Relaxed structures from a DFT study of F on O's site in amorphous In-Zn oxide (In:Zn = 1:3)

They can include metastable forms and reference structures, such as a clean host or a free molecule. Learned potentials proposed many of the starting structures, and made any amorphous part.

A periodic cell (FIn18O80Zn54, charge +1), relaxed in r2SCAN:
153
Lattice="12.3486 0 0 0 12.3486 0 0 0 12.3486" pbc="T T T"
O 3.396 5.293 0.143
O 7.348 10.881 0.097
In 5.663 1.908 0.229
O 6.064 6.867 0.182
In 0.008 11.613 0.177
In 7.133 8.725 0.307
In 11.677 2.325 0.387
O 3.539 2.552 0.375
O 1.028 7.433 0.489
O 4.572 0.014 0.572
O 7.803 1.421 0.57
O 11.429 9.867 0.563
O 0.986 1.008 0.923
O 9.012 7.952 1.044
Zn 0.039 5.847 1.223
Zn 4.496 6.495 1.223
O 0.629 3.951 1.341
Zn 3.491 4.079 1.57
O 8.007 5.059 1.576
O 3.444 8.134 1.591
Zn 9.692 4.045 1.725
Zn 9.922 9.645 1.654
Zn 7.085 11.249 2.033
Zn 9.083 1.121 2.093
Zn 1.502 8.244 2.145
O 10.586 2.351 2.214
O 9.048 11.471 2.2
F 5.82 2.799 2.257
O 6.684 9.263 2.395
Zn 4.028 12.063 2.382
In 1.492 2.355 2.565
Zn 8.953 6.637 2.553
Zn 6.574 4.585 2.713
In 4.794 8.716 3.047
O 5.024 5.845 3.141
O 0.165 6.796 3.08
O 5.916 12.24 3.186
O 3.179 3.575 3.339
O 10.176 5.16 3.266
O 0.954 9.584 3.343
O 2.662 0.77 3.353
O 11.793 12.3 3.392
O 3.823 10.498 3.502
O 10.033 9.322 3.578
Zn 6.779 1.513 3.674
Zn 1.154 11.609 3.804
Zn 8.046 9.133 3.932
Zn 10.221 11.315 3.889
O 8.602 1.691 3.953
Zn 11.211 1.709 3.984
In 12.162 5.024 4.157
O 8.086 7.237 4.224
O 0.411 2.977 4.269
Zn 3.803 2.037 4.437
In 11.766 8.377 4.38
O 7.28 4.556 4.537
Zn 6.378 6.388 4.534
Zn 3.583 5.136 4.559
Zn 5.248 11.132 4.705
Zn 2.462 9.403 4.782
Zn 9.198 4.501 4.939
O 4.007 8.118 4.87
O 5.637 2.069 5.13
O 6.712 9.914 5.228
O 1.716 5.236 5.284
O 1.768 11.132 5.583
O 9.692 11.249 5.758
Zn 8.829 1.451 5.863
O 10.818 1.565 5.88
Zn 1.514 3.314 5.926
O 10.936 4.763 5.898
O 0.978 8.488 5.858
O 10.445 7.798 6.011
O 2.959 2.046 6.216
Zn 5.396 8.693 6.159
In 6.513 3.666 6.256
O 4.537 4.569 6.259
O 6.359 6.971 6.358
Zn 8.335 7.51 6.393
Zn 5.67 0.733 6.529
Zn 1.557 6.788 6.474
Zn 7.875 10.875 6.523
O 4.569 11.528 6.507
Zn 2.746 0.112 6.572
O 8.626 3.314 6.69
Zn 10.207 9.525 6.81
O 7.582 0.419 6.987
Zn 0.9 10.203 7.038
Zn 10.959 12.3 6.982
In 11.126 3.12 7.277
Zn 10.706 6.224 7.305
Zn 3.871 3.11 7.624
O 8.396 9.29 7.578
In 4.981 6.143 7.695
O 0.899 3.304 7.824
O 11.471 10.601 7.776
O 8.786 6.306 7.88
O 2.906 6.428 7.9
O 0.176 6.447 7.963
O 4.729 8.709 7.963
O 5.246 1.698 8.143
Zn 5.016 10.578 8.246
O 1.712 12.283 8.177
O 6.464 4.296 8.26
O 11.125 1.306 8.494
Zn 1.58 5.071 8.592
O 1.519 9.317 8.712
In 8.515 4.293 8.763
O 10.604 4.402 8.848
Zn 3.075 8.178 8.803
Zn 0.055 8.025 8.942
In 7.142 0.862 9.057
In 0.748 1.451 9.24
O 6.633 11.128 9.246
O 3.648 3.908 9.403
Zn 7.676 6.973 9.375
Zn 8.198 9.942 9.449
Zn 4.126 0.987 9.548
O 5.756 6.396 9.63
Zn 11.037 10.577 9.741
O 8.564 2.23 9.761
O 3.99 11.32 9.754
In 1.952 11.001 9.896
Zn 5.477 4.316 10.009
Zn 10.154 0.952 10.107
O 9.306 11.479 10.107
O 11.191 8.68 10.196
O 0.083 11.824 10.405
O 2.519 1.398 10.49
O 1.22 5.211 10.522
O 8.483 5.569 10.626
O 5.805 0.977 10.705
In 11.425 4.671 10.722
O 8.061 8.406 10.672
O 3.125 7.991 10.766
O 0.223 2.805 10.856
Zn 5.048 7.614 10.885
In 2.414 3.502 11.141
In 5.592 11.269 11.236
Zn 9.457 7.167 11.502
Zn 8.351 2.842 11.64
O 6.42 3.672 11.587
Zn 2.166 6.543 11.551
Zn 11.907 8.268 11.93
O 5.183 9.341 11.855
O 11.126 6.3 12.03
O 10.58 0.59 12.075
O 10.085 3.633 12.128
Zn 7.251 5.381 12.137
O 2.097 10.885 12.089
Zn 8.864 11.993 12.109
Zn 2.75 0.597 12.328
Zn 3.231 9.319 12.308

A periodic cell (FIn18O80Zn54, charge +1), relaxed in HSE06:
153
Lattice="12.3486 0 0 0 12.3486 0 0 0 12.3486" pbc="T T T"
O 7.345 10.874 0.083
In 0.013 11.614 0.143
In 5.667 1.903 0.213
O 3.413 5.308 0.175
O 6.069 6.876 0.188
O 3.551 2.557 0.343
In 7.136 8.728 0.294
In 11.676 2.313 0.389
O 1.02 7.415 0.501
O 4.573 0.024 0.568
O 7.801 1.409 0.563
O 11.458 9.877 0.579
O 0.975 0.994 0.933
O 9.006 7.954 1.04
Zn 0.035 5.836 1.227
O 0.621 3.93 1.346
Zn 4.505 6.506 1.253
Zn 3.487 4.054 1.561
O 8.007 5.05 1.578
O 3.45 8.156 1.588
Zn 9.695 4.034 1.728
Zn 9.94 9.637 1.654
Zn 7.09 11.252 2.017
Zn 9.09 1.108 2.087
Zn 1.506 8.234 2.145
O 10.587 2.339 2.209
F 5.816 2.794 2.244
O 9.052 11.459 2.188
O 6.678 9.267 2.378
Zn 4.042 12.1 2.39
In 1.468 2.353 2.575
Zn 8.938 6.624 2.556
Zn 6.576 4.572 2.72
In 4.785 8.777 3.021
O 5.026 5.823 3.14
O 0.15 6.782 3.099
O 5.928 12.244 3.183
O 2.657 0.79 3.346
O 3.155 3.575 3.332
O 10.178 5.146 3.274
O 0.958 9.567 3.352
O 11.793 12.305 3.449
O 3.819 10.531 3.499
O 10.046 9.32 3.581
Zn 6.773 1.521 3.682
Zn 1.155 11.599 3.812
Zn 8.04 9.128 3.916
Zn 10.216 11.31 3.889
O 8.6 1.664 3.951
Zn 11.2 1.713 4
In 12.154 5.021 4.169
O 8.077 7.241 4.221
O 0.398 2.986 4.269
Zn 3.792 2.056 4.44
In 11.771 8.37 4.378
O 7.281 4.565 4.539
Zn 6.371 6.395 4.533
Zn 3.575 5.128 4.55
Zn 5.254 11.138 4.702
O 4.034 8.14 4.83
Zn 2.463 9.398 4.781
Zn 9.201 4.504 4.95
O 5.638 2.093 5.135
O 6.715 9.921 5.22
O 1.709 5.234 5.284
O 1.774 11.123 5.592
O 9.686 11.266 5.763
Zn 8.822 1.469 5.868
O 10.806 1.592 5.904
Zn 1.505 3.313 5.928
O 10.944 4.762 5.911
O 0.98 8.472 5.851
O 10.454 7.813 6.005
Zn 5.396 8.69 6.149
O 2.955 2.054 6.214
In 6.514 3.691 6.251
O 4.542 4.578 6.262
O 6.347 6.965 6.364
Zn 8.322 7.523 6.418
Zn 5.667 0.763 6.537
Zn 1.547 6.774 6.484
Zn 7.872 10.89 6.513
O 4.583 11.551 6.5
Zn 2.747 0.111 6.572
O 8.611 3.333 6.684
Zn 10.195 9.544 6.797
O 7.573 0.434 6.995
Zn 0.902 10.172 7.027
Zn 10.965 12.307 6.977
In 11.135 3.128 7.296
Zn 10.709 6.241 7.287
Zn 3.88 3.115 7.62
O 8.392 9.302 7.571
In 4.974 6.144 7.691
O 0.893 3.306 7.828
O 11.483 10.599 7.758
O 8.792 6.304 7.885
O 2.91 6.43 7.901
O 4.725 8.73 7.947
O 0.171 6.448 7.978
O 5.234 1.701 8.159
Zn 5.016 10.592 8.245
O 1.745 12.316 8.196
O 6.473 4.289 8.255
O 11.141 1.307 8.497
Zn 1.575 5.077 8.61
O 1.539 9.327 8.713
In 8.516 4.296 8.755
Zn 3.092 8.179 8.809
O 10.593 4.373 8.874
Zn 0.082 8.032 8.953
In 7.117 0.875 9.052
In 0.747 1.455 9.247
O 6.635 11.146 9.25
O 3.643 3.903 9.408
Zn 7.667 6.959 9.385
Zn 8.19 9.946 9.45
Zn 4.114 0.971 9.556
O 5.743 6.394 9.613
Zn 11.053 10.568 9.725
O 8.551 2.213 9.75
O 3.992 11.312 9.763
In 1.955 11.014 9.881
Zn 5.479 4.311 9.998
Zn 10.146 0.939 10.092
O 9.325 11.459 10.113
O 11.218 8.681 10.204
O 0.091 11.823 10.389
O 2.508 1.403 10.493
O 1.226 5.19 10.541
O 8.464 5.557 10.627
O 5.8 0.969 10.705
In 11.43 4.651 10.733
O 8.06 8.4 10.669
O 3.128 7.969 10.768
O 0.222 2.797 10.864
Zn 5.048 7.593 10.902
In 2.415 3.491 11.13
In 5.594 11.271 11.234
Zn 9.447 7.143 11.508
Zn 8.353 2.828 11.63
O 6.419 3.661 11.583
Zn 2.176 6.525 11.579
O 5.192 9.346 11.84
Zn 11.907 8.269 11.944
O 11.126 6.282 12.019
O 10.591 0.586 12.068
O 10.091 3.619 12.129
Zn 7.234 5.371 12.146
O 2.094 10.885 12.062
Zn 8.866 11.985 12.094
Zn 2.744 0.599 12.325
Zn 3.238 9.319 12.279

A periodic cell (FIn18O80Zn54, charge -1), relaxed in r2SCAN:
153
Lattice="12.3486 0 0 0 12.3486 0 0 0 12.3486" pbc="T T T"
Zn 3.236 9.289 0.012
O 6.019 6.896 0.077
O 7.319 10.863 0.122
In 0 11.609 0.16
In 5.672 1.894 0.258
In 7.059 8.71 0.348
In 11.586 2.311 0.401
O 1.073 7.415 0.388
O 7.821 1.398 0.491
O 11.411 9.854 0.528
O 4.542 0.061 0.579
O 3.362 2.605 0.741
O 0.938 1.028 0.896
Zn 4.419 6.264 0.954
O 0.714 3.982 1.051
Zn 0.048 5.877 1.142
O 8.967 7.967 1.083
O 3.469 7.949 1.54
O 7.963 5.159 1.603
Zn 9.913 9.647 1.645
Zn 9.596 4.083 1.727
Zn 4.204 4.026 1.761
Zn 9.055 1.107 2.042
Zn 1.542 8.21 2.087
Zn 7.075 11.128 2.086
O 9.032 11.441 2.139
O 10.513 2.399 2.215
F 5.956 2.606 2.303
In 1.757 2.462 2.378
Zn 4.038 11.956 2.382
O 6.644 9.151 2.469
Zn 6.373 4.826 2.64
Zn 8.929 6.667 2.61
O 0.173 6.802 2.996
O 10.2 5.187 3.239
In 4.757 8.377 3.153
O 5.891 12.093 3.228
O 2.667 0.714 3.299
O 0.95 9.587 3.256
O 11.741 12.266 3.333
O 3.301 3.574 3.421
O 3.834 10.316 3.37
O 5.053 6.226 3.549
O 10.002 9.338 3.58
Zn 6.8 1.353 3.691
Zn 1.145 11.661 3.715
Zn 11.335 1.719 3.898
Zn 10.13 11.367 3.877
O 8.632 1.395 3.95
Zn 8.012 9.081 3.989
O 0.499 3.02 4.058
In 12.189 5.05 4.126
In 11.753 8.393 4.313
Zn 3.823 1.973 4.425
O 7.299 4.51 4.421
O 8.196 7.202 4.386
Zn 3.619 5.184 4.572
Zn 2.454 9.481 4.716
Zn 5.195 10.882 4.687
Zn 6.515 6.338 4.813
Zn 9.221 4.556 4.911
O 5.662 1.967 5.117
O 3.98 8.322 5.12
O 1.724 5.241 5.243
O 6.749 9.858 5.333
O 1.668 11.185 5.558
O 0.979 8.456 5.748
Zn 8.911 1.412 5.849
O 10.928 1.601 5.814
Zn 1.523 3.305 5.833
O 9.694 11.313 5.775
O 10.976 4.812 5.866
O 10.511 7.865 6.045
O 2.912 1.992 6.145
In 6.575 3.578 6.146
O 4.588 4.463 6.159
Zn 1.602 6.787 6.436
Zn 5.407 8.616 6.394
Zn 5.667 0.623 6.486
Zn 8.364 7.586 6.515
O 4.518 11.459 6.469
Zn 2.707 0.085 6.572
O 8.723 3.312 6.581
O 6.377 6.924 6.616
Zn 7.878 10.919 6.558
Zn 10.238 9.598 6.804
Zn 11.04 0.008 6.933
Zn 0.858 10.071 6.91
O 7.583 0.472 7.005
In 11.14 3.15 7.243
Zn 10.757 6.255 7.298
Zn 3.895 3.017 7.514
O 8.457 9.355 7.626
O 11.546 10.677 7.734
O 0.898 3.303 7.753
In 4.968 5.788 7.796
O 2.976 6.526 7.81
O 8.847 6.35 7.941
O 0.251 6.414 7.921
O 5.133 1.566 8.101
O 6.5 4.156 8.146
O 4.936 8.845 8.246
Zn 5.026 10.732 8.285
O 2.044 0.173 8.375
O 11.162 1.317 8.476
Zn 1.752 5.012 8.608
O 1.587 9.355 8.579
In 8.473 4.312 8.723
Zn 3.179 8.245 8.677
O 10.556 4.397 8.811
Zn 0.178 7.976 8.906
O 3.638 4.151 9.045
In 7.013 1.004 9.051
In 0.781 1.558 9.278
O 6.667 11.238 9.295
Zn 7.631 6.953 9.403
Zn 3.932 1 9.526
Zn 8.186 9.976 9.49
O 8.556 2.232 9.743
O 5.731 6.343 9.676
Zn 11.103 10.603 9.697
O 3.982 11.35 9.844
In 1.962 10.94 9.892
Zn 10.128 0.937 10.061
O 11.36 8.734 10.122
O 9.379 11.428 10.142
O 0.146 11.861 10.38
Zn 4.956 4.573 10.47
O 1.071 5.235 10.469
O 2.518 1.695 10.646
O 8.467 5.541 10.645
O 5.693 1.048 10.708
In 11.306 4.707 10.7
Zn 5.049 7.787 10.708
O 3.083 8.139 10.674
O 8.041 8.406 10.687
O 0.047 2.816 10.847
Zn 2.158 6.608 11.306
In 5.591 11.326 11.259
Zn 8.296 2.878 11.597
In 2.078 3.612 11.572
O 6.324 3.681 11.619
Zn 9.361 7.143 11.586
O 3.525 5.227 11.807
Zn 11.909 8.267 11.888
O 5.158 9.388 11.854
O 11.071 6.348 12.025
O 10.572 0.566 12.063
O 10.014 3.663 12.149
Zn 7.193 5.378 12.144
O 2.092 10.881 12.107
Zn 8.859 11.952 12.104
Zn 2.725 0.602 12.323

A periodic cell (FIn18O80Zn54, charge -1), relaxed in HSE06:
153
Lattice="12.3486 0 0 0 12.3486 0 0 0 12.3486" pbc="T T T"
O 6.02 6.903 0.071
O 7.317 10.86 0.116
In 0.009 11.61 0.126
In 5.748 1.86 0.24
In 7.06 8.71 0.342
In 11.575 2.298 0.401
O 1.053 7.409 0.396
O 7.859 1.396 0.473
O 11.42 9.873 0.53
O 4.555 0.093 0.569
O 3.263 2.605 0.77
O 0.909 1.013 0.905
Zn 4.439 6.234 0.974
O 0.67 3.981 1.06
Zn 0.019 5.88 1.141
O 8.96 7.968 1.081
O 3.463 7.935 1.536
O 7.97 5.162 1.597
Zn 9.925 9.639 1.648
Zn 9.594 4.073 1.728
Zn 4.218 3.962 1.769
Zn 9.069 1.085 2.05
Zn 1.54 8.191 2.094
Zn 7.076 11.111 2.086
O 9.031 11.428 2.149
O 10.511 2.388 2.209
F 5.898 2.495 2.285
In 1.733 2.466 2.385
Zn 4.059 11.989 2.383
O 6.64 9.138 2.458
Zn 6.346 4.858 2.612
Zn 8.918 6.656 2.615
O 0.15 6.789 3.013
In 4.744 8.401 3.132
O 10.199 5.172 3.247
O 5.898 12.062 3.246
O 2.664 0.727 3.29
O 0.948 9.569 3.267
O 3.816 10.328 3.32
O 3.269 3.575 3.429
O 11.746 12.271 3.39
O 5.027 6.291 3.577
O 10.019 9.326 3.582
Zn 6.783 1.329 3.709
Zn 1.156 11.67 3.723
O 8.614 1.409 3.944
Zn 11.327 1.726 3.91
Zn 10.142 11.347 3.881
Zn 8.009 9.072 3.983
O 0.487 3.029 4.056
In 12.179 5.045 4.136
In 11.766 8.39 4.319
Zn 3.813 1.987 4.425
O 7.275 4.532 4.396
O 8.198 7.203 4.396
Zn 3.616 5.185 4.555
Zn 2.45 9.495 4.713
Zn 5.163 10.837 4.69
Zn 6.505 6.354 4.814
Zn 9.212 4.551 4.905
O 5.657 1.981 5.126
O 4.032 8.435 5.114
O 1.712 5.25 5.239
O 6.762 9.863 5.33
O 1.681 11.193 5.567
Zn 8.901 1.432 5.843
O 10.91 1.626 5.832
Zn 1.53 3.317 5.83
O 0.984 8.455 5.752
O 9.701 11.319 5.779
O 10.983 4.806 5.874
O 10.529 7.874 6.038
O 2.91 1.999 6.147
In 6.57 3.605 6.115
O 4.589 4.475 6.149
Zn 5.436 8.619 6.42
Zn 5.672 0.642 6.494
O 8.701 3.335 6.549
Zn 1.585 6.779 6.452
Zn 8.359 7.585 6.531
Zn 7.888 10.924 6.545
O 4.533 11.476 6.47
Zn 2.718 0.092 6.586
O 6.371 6.914 6.629
Zn 10.236 9.605 6.8
Zn 11.046 0.014 6.929
Zn 0.875 10.069 6.912
O 7.585 0.475 7.007
In 11.158 3.157 7.253
Zn 10.765 6.267 7.28
Zn 3.925 3.017 7.498
O 8.461 9.357 7.621
O 11.559 10.675 7.718
O 0.899 3.308 7.754
In 4.961 5.775 7.799
O 2.982 6.537 7.804
O 8.858 6.345 7.947
O 0.245 6.421 7.942
O 5.14 1.567 8.118
O 6.512 4.163 8.111
O 4.946 8.859 8.261
Zn 5.021 10.743 8.29
O 2.055 0.196 8.39
O 11.191 1.32 8.474
Zn 1.768 5.014 8.623
O 1.615 9.376 8.59
In 8.47 4.313 8.695
Zn 3.196 8.245 8.688
O 10.541 4.362 8.828
Zn 0.211 7.997 8.911
In 7.015 0.99 9.043
O 3.658 4.17 9.013
In 0.795 1.577 9.281
O 6.67 11.239 9.299
Zn 7.619 6.931 9.413
Zn 3.942 1.007 9.547
Zn 8.184 9.968 9.488
O 8.55 2.217 9.718
O 5.718 6.33 9.671
Zn 11.117 10.604 9.68
In 1.971 10.964 9.889
O 3.985 11.359 9.852
Zn 10.139 0.933 10.044
O 11.384 8.745 10.121
O 9.388 11.423 10.129
O 0.156 11.864 10.367
Zn 4.932 4.573 10.481
O 1.069 5.22 10.48
O 2.521 1.728 10.645
O 8.444 5.516 10.643
O 5.718 1.028 10.703
In 11.312 4.693 10.698
Zn 5.051 7.772 10.726
O 3.089 8.111 10.682
O 8.031 8.394 10.685
O 0.045 2.809 10.856
Zn 2.16 6.591 11.34
In 5.591 11.319 11.255
Zn 8.318 2.883 11.564
In 2.043 3.615 11.611
O 6.32 3.658 11.613
Zn 9.338 7.113 11.592
O 3.51 5.204 11.821
Zn 11.899 8.275 11.891
O 5.163 9.394 11.855
O 10.581 0.56 12.048
O 11.064 6.342 11.999
O 10.025 3.661 12.145
Zn 7.168 5.362 12.149
O 2.095 10.887 12.088
Zn 8.86 11.948 12.08
Zn 2.724 0.641 12.336
Zn 3.239 9.283 12.346
